Relaxed structures: ZnPS3 on PtSe2

In the stack, the two sheets are strained by up to about 3% to share a cell.

The stack (P6Pt7S18Se14Zn6), relaxed in r2SCAN+rVV10:
51
Lattice="10.0295 0 0 -5.0147 8.6858 0 0 0 23.3061" pbc="T T F"
Se 4.297 0.828 7.056
Se 0.716 2.068 7.058
Se 7.162 3.308 7.055
Se 3.581 4.549 7.054
Se -0.002 5.79 7.057
Se -3.584 7.032 7.056
Se 2.865 8.272 7.057
Pt 10.028 0 8.329
Pt 6.448 1.242 8.328
Pt 2.864 2.482 8.328
Pt -0.719 3.722 8.328
Pt 5.73 4.964 8.325
Pt 2.149 6.203 8.326
Pt -1.435 7.446 8.327
Se 2.148 0.419 9.599
Se 8.595 1.653 9.602
Se 5.016 2.898 9.6
Se 1.428 4.132 9.597
Se -2.157 5.379 9.595
Se 4.3 6.614 9.6
Se 0.719 7.857 9.59
S 0.316 2.109 13.079
S 3.639 2.09 13.083
S 7.006 2.093 13.078
S -1.365 4.982 13.09
S 1.999 4.996 13.09
S 5.327 5.004 13.077
S -3.024 7.874 13.087
S 0.305 7.902 13.102
S 3.64 7.888 13.084
P 0.311 0.167 13.604
P 5.325 3.062 13.602
P 0.313 5.958 13.614
Zn 3.66 0.168 14.707
Zn 7.004 0.168 14.706
Zn -1.354 3.063 14.705
Zn 1.989 3.062 14.705
Zn -3.027 5.96 14.705
Zn 3.66 5.959 14.705
P 0.312 0.167 15.803
P 5.326 3.062 15.801
P 0.312 5.957 15.808
S 1.992 1.137 16.326
S 5.327 1.123 16.327
S 8.66 1.139 16.324
S 0.313 4.016 16.327
S 3.645 4.033 16.325
S 7.006 4.033 16.324
S -1.371 6.927 16.328
S 1.993 6.929 16.33
S 5.325 6.912 16.326
